Relaxed structures: P21/m HfTe3(001) on P63mc CdSe(11-20)

7 cells of HfTe3(001) on 3 of CdSe(11-20), with [1-10] along [0001]; the film is strained by +1.2% and −3.5% in the plane and +1.4% along its normal. The learned potential PET-MAD placed the film on the substrate, for up to three pairs of terminations. DFT then relaxed up to 6 Å on each side of the interface, with the rest of the substrate held and the rest of the film rigid, and the same atoms of each slab alone.

The interface (66 Cd, 28 Hf, 66 Se and 84 Te atoms), relaxed in r2SCAN+rVV10:
244
Lattice="7.0487 0 0 0 22.4913 0 0 0 56" pbc="T T F"
Se 0.739 2.359 6.942
Se 4.264 5.131 6.942
Se 0.739 9.856 6.942
Se 4.264 12.628 6.942
Se 0.739 17.353 6.942
Se 4.264 20.125 6.942
Cd 3.142 2.926 7.638
Cd 6.669 4.565 7.637
Cd 3.142 10.423 7.638
Cd 6.669 12.062 7.637
Cd 3.142 17.92 7.638
Cd 6.669 19.559 7.637
Cd 7.027 1.241 9.184
Cd 3.5 6.252 9.183
Cd 7.027 8.738 9.184
Cd 3.5 13.749 9.183
Cd 7.027 16.235 9.184
Cd 3.5 21.246 9.183
Se 4.348 1.275 9.278
Se 0.823 6.218 9.277
Se 4.348 8.772 9.278
Se 0.823 13.715 9.277
Se 4.348 16.269 9.278
Se 0.823 21.212 9.277
Se 0.837 2.482 11.391
Se 4.361 5.013 11.392
Se 0.837 9.979 11.391
Se 4.361 12.511 11.392
Se 0.837 17.477 11.391
Se 4.361 20.008 11.392
Cd 3.493 2.511 11.458
Cd 7.017 4.984 11.459
Cd 3.493 10.008 11.458
Cd 7.017 12.481 11.459
Cd 3.493 17.506 11.458
Cd 7.017 19.978 11.459
Se 4.394 1.25 13.578
Cd 7.047 1.25 13.578
Se 0.87 6.248 13.578
Cd 3.523 6.248 13.578
Se 4.394 8.747 13.578
Cd 7.047 8.747 13.578
Se 0.87 13.745 13.578
Cd 3.523 13.745 13.578
Se 4.394 16.244 13.578
Cd 7.047 16.244 13.578
Se 0.87 21.242 13.578
Cd 3.523 21.242 13.578
Se 0.87 2.499 15.742
Cd 3.523 2.499 15.742
Se 4.394 4.998 15.742
Cd 7.047 4.998 15.742
Se 0.87 9.996 15.742
Cd 3.523 9.996 15.742
Se 4.394 12.495 15.742
Cd 7.047 12.495 15.742
Se 0.87 17.493 15.742
Cd 3.523 17.493 15.742
Se 4.394 19.992 15.742
Cd 7.047 19.992 15.742
Se 4.394 1.25 17.907
Cd 7.047 1.25 17.907
Se 0.87 6.248 17.907
Cd 3.523 6.248 17.907
Se 4.394 8.747 17.907
Cd 7.047 8.747 17.907
Se 0.87 13.745 17.907
Cd 3.523 13.745 17.907
Se 4.394 16.244 17.907
Cd 7.047 16.244 17.907
Se 0.87 21.242 17.907
Cd 3.523 21.242 17.907
Se 0.87 2.499 20.071
Cd 3.523 2.499 20.071
Se 4.394 4.998 20.071
Cd 7.047 4.998 20.071
Se 0.87 9.996 20.071
Cd 3.523 9.996 20.071
Se 4.394 12.495 20.071
Cd 7.047 12.495 20.071
Se 0.87 17.493 20.071
Cd 3.523 17.493 20.071
Se 4.394 19.992 20.071
Cd 7.047 19.992 20.071
Se 4.394 1.25 22.235
Cd 7.047 1.25 22.235
Se 0.87 6.248 22.235
Cd 3.523 6.248 22.235
Se 4.394 8.747 22.235
Cd 7.047 8.747 22.235
Se 0.87 13.745 22.235
Cd 3.523 13.745 22.235
Se 4.394 16.244 22.235
Cd 7.047 16.244 22.235
Se 0.87 21.242 22.235
Cd 3.523 21.242 22.235
Se 0.863 2.448 24.426
Cd 3.519 2.476 24.392
Cd 7.048 4.949 24.351
Se 4.394 4.982 24.387
Se 0.866 10.015 24.373
Cd 3.514 10.027 24.35
Se 4.382 12.521 24.399
Cd 7.03 12.509 24.37
Se 0.836 17.499 24.411
Cd 3.495 17.517 24.366
Se 4.367 20.023 24.42
Cd 7.03 20.016 24.407
Se 0.885 6.247 26.484
Cd 3.553 6.279 26.545
Cd 0.008 8.744 26.53
Se 4.392 8.79 26.515
Se 0.837 13.743 26.542
Cd 0.009 1.216 26.636
Se 4.382 1.252 26.582
Cd 3.501 13.777 26.567
Se 4.333 16.29 26.559
Cd 7.002 16.258 26.593
Cd 3.473 21.228 26.619
Se 0.797 21.168 26.657
Cd 3.265 2.992 28.196
Cd 6.767 4.655 28.196
Cd 3.215 10.403 28.209
Cd 6.735 12.064 28.186
Cd 3.136 17.848 28.31
Cd 6.689 19.537 28.414
Se 0.834 2.432 28.807
Se 4.346 5.24 28.806
Se 0.781 9.819 28.785
Se 4.31 12.652 28.782
Se 0.706 17.242 28.891
Se 4.218 20.11 28.862
Te 3.708 8.281 32.001
Te 0.67 14.715 32.043
Te 5.113 16.397 32.029
Te 0.091 19.636 32.025
Te 2.094 0.353 32.052
Te 4.089 3.551 32.1
Te 1.696 5.035 32.053
Te 6.107 6.798 32.092
Te 5.719 11.498 32.088
Te 2.684 17.966 32.114
Te 6.718 1.835 32.194
Te 3.101 13.168 32.183
Te 4.703 21.172 32.237
Te 1.104 9.988 32.268
Hf 1.893 2.693 33.806
Hf 3.888 5.931 33.77
Hf 5.889 9.151 33.805
Hf 0.848 12.385 33.823
Hf 2.882 15.573 33.763
Hf 4.941 18.752 33.773
Hf 6.971 21.958 33.817
Te 6.411 4.322 34.94
Te 1.381 7.524 34.939
Te 5.401 13.968 34.942
Te 0.377 17.168 34.931
Te 2.398 20.376 34.947
Te 4.4 1.108 34.953
Te 3.396 10.742 34.951
Te 0.897 1.091 36.047
Te 2.895 4.325 36.022
Te 4.892 7.528 36.022
Te 6.906 10.753 36.048
Te 1.884 13.984 36.036
Te 3.907 17.162 36.016
Te 5.934 20.353 36.033
Hf 5.408 2.712 37.187
Hf 0.373 5.925 37.187
Hf 2.387 9.138 37.187
Hf 4.401 12.351 37.187
Hf 6.415 15.564 37.187
Hf 1.38 18.777 37.187
Hf 3.394 21.99 37.187
Te 5.613 0.305 38.859
Te 3.209 1.895 38.894
Te 0.578 3.518 38.859
Te 5.223 5.108 38.894
Te 2.592 6.731 38.859
Te 0.188 8.321 38.894
Te 4.606 9.944 38.859
Te 2.202 11.534 38.894
Te 6.62 13.157 38.859
Te 4.216 14.747 38.894
Te 1.585 16.37 38.859
Te 6.23 17.96 38.894
Te 3.599 19.583 38.859
Te 1.195 21.174 38.894
Te 0.86 1.094 42.293
Te 5.512 2.667 42.347
Te 2.874 4.307 42.293
Te 0.478 5.88 42.347
Te 4.888 7.52 42.293
Te 2.491 9.094 42.347
Te 6.902 10.733 42.293
Te 4.505 12.307 42.347
Te 1.867 13.946 42.293
Te 6.519 15.52 42.347
Te 3.881 17.159 42.293
Te 1.485 18.733 42.347
Te 5.895 20.372 42.293
Te 3.498 21.946 42.347
Hf 5.72 0.26 44.015
Hf 0.686 3.473 44.015
Hf 2.699 6.686 44.015
Hf 4.713 9.899 44.015
Hf 6.727 13.112 44.015
Hf 1.692 16.325 44.015
Hf 3.706 19.538 44.015
Te 3.198 1.875 45.176
Te 5.212 5.088 45.176
Te 0.177 8.301 45.176
Te 2.191 11.514 45.176
Te 4.205 14.727 45.176
Te 6.219 17.94 45.176
Te 1.184 21.153 45.176
Te 6.725 1.869 46.232
Te 1.69 5.082 46.232
Te 3.704 8.295 46.232
Te 5.718 11.508 46.232
Te 0.683 14.721 46.232
Te 2.697 17.934 46.232
Te 4.711 21.147 46.232
Hf 2.186 0.272 47.39
Hf 4.199 3.485 47.39
Hf 6.213 6.698 47.39
Hf 1.179 9.911 47.39
Hf 3.192 13.124 47.39
Hf 5.206 16.337 47.39
Hf 0.172 19.55 47.39
Te 4.406 1.109 49.081
Te 1.984 2.645 49.087
Te 6.42 4.322 49.081
Te 3.997 5.858 49.087
Te 1.385 7.535 49.081
Te 6.011 9.071 49.087
Te 3.399 10.748 49.081
Te 0.977 12.284 49.087
Te 5.413 13.961 49.081
Te 2.99 15.497 49.087
Te 0.379 17.174 49.081
Te 5.004 18.71 49.087
Te 2.392 20.387 49.081
Te 7.018 21.923 49.087

The strained slab of P21/m HfTe3(001) alone (28 Hf and 84 Te atoms), relaxed in r2SCAN+rVV10:
112
Lattice="7.0487 0 0 0 22.4913 0 0 0 30.24" pbc="T T F"
Te 2.088 0.348 6.62
Te 6.717 1.863 6.626
Te 4.1 3.562 6.62
Te 1.681 5.075 6.625
Te 6.113 6.775 6.621
Te 3.694 8.289 6.624
Te 1.078 9.988 6.622
Te 5.707 11.503 6.623
Te 3.093 13.2 6.621
Te 0.673 14.716 6.624
Te 5.107 16.413 6.62
Te 2.687 17.929 6.625
Te 0.074 19.626 6.62
Te 4.702 21.142 6.626
Hf 1.886 2.71 8.319
Hf 3.899 5.924 8.319
Hf 5.912 9.138 8.318
Hf 0.877 12.351 8.318
Hf 2.892 15.563 8.317
Hf 4.907 18.776 8.318
Hf 6.922 21.988 8.318
Te 4.399 1.106 9.467
Te 6.413 4.319 9.467
Te 1.377 7.532 9.467
Te 3.391 10.745 9.467
Te 5.405 13.958 9.467
Te 0.371 17.171 9.467
Te 2.385 20.384 9.467
Te 0.879 1.103 10.555
Te 2.893 4.317 10.555
Te 4.906 7.531 10.555
Te 6.92 10.744 10.555
Te 1.885 13.957 10.555
Te 3.9 17.169 10.555
Te 5.914 20.382 10.555
Hf 5.405 2.713 11.709
Hf 0.37 5.926 11.709
Hf 2.384 9.139 11.709
Hf 4.398 12.352 11.709
Hf 6.412 15.566 11.709
Hf 1.377 18.779 11.709
Hf 3.391 21.992 11.709
Te 5.61 0.306 13.381
Te 3.206 1.896 13.415
Te 0.575 3.519 13.381
Te 5.22 5.109 13.415
Te 2.589 6.732 13.381
Te 0.185 8.322 13.415
Te 4.603 9.945 13.381
Te 2.199 11.536 13.415
Te 6.617 13.158 13.381
Te 4.213 14.748 13.415
Te 1.582 16.371 13.381
Te 6.226 17.962 13.415
Te 3.596 19.584 13.381
Te 1.192 21.175 13.415
Te 0.857 1.095 16.814
Te 2.871 4.308 16.814
Te 4.885 7.521 16.814
Te 6.899 10.734 16.814
Te 1.864 13.947 16.814
Te 3.878 17.16 16.814
Te 5.892 20.373 16.814
Te 5.509 2.669 16.868
Te 0.474 5.882 16.868
Te 2.488 9.095 16.868
Te 4.502 12.308 16.868
Te 6.516 15.521 16.868
Te 1.481 18.734 16.868
Te 3.495 21.947 16.868
Hf 5.717 0.261 18.536
Hf 0.682 3.474 18.536
Hf 2.696 6.687 18.536
Hf 4.71 9.9 18.536
Hf 6.724 13.113 18.536
Hf 1.689 16.326 18.536
Hf 3.703 19.539 18.536
Te 3.195 1.876 19.698
Te 5.209 5.089 19.698
Te 0.174 8.302 19.698
Te 2.188 11.515 19.698
Te 4.202 14.728 19.698
Te 6.216 17.941 19.698
Te 1.181 21.154 19.698
Te 6.721 1.87 20.754
Te 1.687 5.083 20.754
Te 3.701 8.296 20.754
Te 5.715 11.509 20.754
Te 0.68 14.722 20.754
Te 2.694 17.935 20.754
Te 4.707 21.148 20.754
Hf 2.182 0.273 21.911
Hf 4.196 3.486 21.911
Hf 6.21 6.699 21.911
Hf 1.175 9.912 21.911
Hf 3.189 13.125 21.911
Hf 5.203 16.338 21.911
Hf 0.168 19.551 21.911
Te 4.403 1.11 23.602
Te 1.98 2.646 23.608
Te 6.417 4.323 23.602
Te 3.994 5.859 23.608
Te 1.382 7.536 23.602
Te 6.008 9.072 23.608
Te 3.396 10.749 23.602
Te 0.973 12.285 23.608
Te 5.41 13.962 23.602
Te 2.987 15.498 23.608
Te 0.375 17.175 23.602
Te 5.001 18.711 23.608
Te 2.389 20.389 23.602
Te 7.015 21.924 23.608
